Relaxed point defects in Cs4GeTe4 (P-43n)

Each is one defect in a periodic cell, named by the atoms that it adds and removes. Nearby atoms may have rearranged, and its site needn't be the most stable one. Unless it was free, the lattice is the bulk crystal's, which may come from another functional.

Ge in place of one Cs atom (Cs31Ge9Te32, charge +1), relaxed in r2SCAN+rVV10:
72
Lattice="15.1465 0 0 0 15.1465 0 0 0 15.1465" pbc="T T T"
Ge 15.122 0.028 0.092
Cs 5.211 1.969 1.432
Te 5.194 5.924 1.388
Te 9.987 9.232 1.389
Cs 9.759 13.142 1.362
Te 13.556 13.676 1.515
Te 12.804 6.151 1.621
Te 2.391 9.049 1.561
Te 1.387 1.485 1.687
Cs 13.838 9.869 1.884
Cs 1.38 5.292 1.968
Cs 12.811 2.291 2.218
Cs 8.918 5.567 2.205
Cs 6.254 9.575 2.188
Te 8.961 1.63 2.428
Cs 2.221 12.972 2.415
Te 6.09 13.463 2.394
Ge 7.492 15.127 3.825
Te 5.831 1.381 5.236
Cs 5.376 5.217 5.239
Cs 9.868 9.841 5.245
Te 9.114 13.661 5.245
Cs 12.901 13.721 5.229
Cs 2.373 8.914 5.432
Cs 12.946 6.371 5.495
Te 13.913 10.119 5.82
Te 1.492 5.226 5.887
Te 9.15 6.043 6.027
Te 6.143 9.041 6.018
Ge 1.367 1.016 6.124
Te 13.887 2.06 6.085
Cs 9.544 2.212 6.223
Cs 5.448 12.873 6.242
Te 1.472 13.411 6.26
Ge 0.092 3.826 7.486
Ge 7.641 7.544 7.512
Ge 15.125 11.571 7.593
Te 1.658 2.111 8.717
Cs 5.592 2.243 8.905
Cs 9.521 12.867 8.939
Te 6.126 6.057 9.006
Te 9.175 9.024 8.999
Te 1.626 10.145 8.995
Te 13.745 5.085 9.138
Te 13.438 12.773 9.101
Cs 2.329 6.342 9.526
Cs 12.995 8.908 9.511
Cs 9.843 5.297 9.833
Cs 5.457 9.828 9.803
Cs 13.073 1.32 9.882
Te 9.199 1.45 9.964
Te 5.91 13.699 9.962
Cs 2.041 13.771 10.083
Ge 7.552 15.144 11.381
Te 6.105 1.626 12.8
Cs 6.258 5.537 12.845
Cs 8.949 9.584 12.832
Te 9.008 13.506 12.776
Cs 2.286 2.247 13.028
Cs 12.856 12.886 12.969
Cs 13.801 5.299 13.128
Cs 1.386 9.868 13.059
Te 2.365 6.137 13.435
Te 12.811 8.995 13.427
Te 13.68 1.5 13.643
Te 5.218 9.188 13.619
Te 9.982 5.927 13.672
Cs 9.814 2.004 13.844
Cs 5.316 13.101 13.844
Te 1.5 13.643 13.801
Ge 3.798 7.573 15.083
Ge 11.391 7.58 15.102
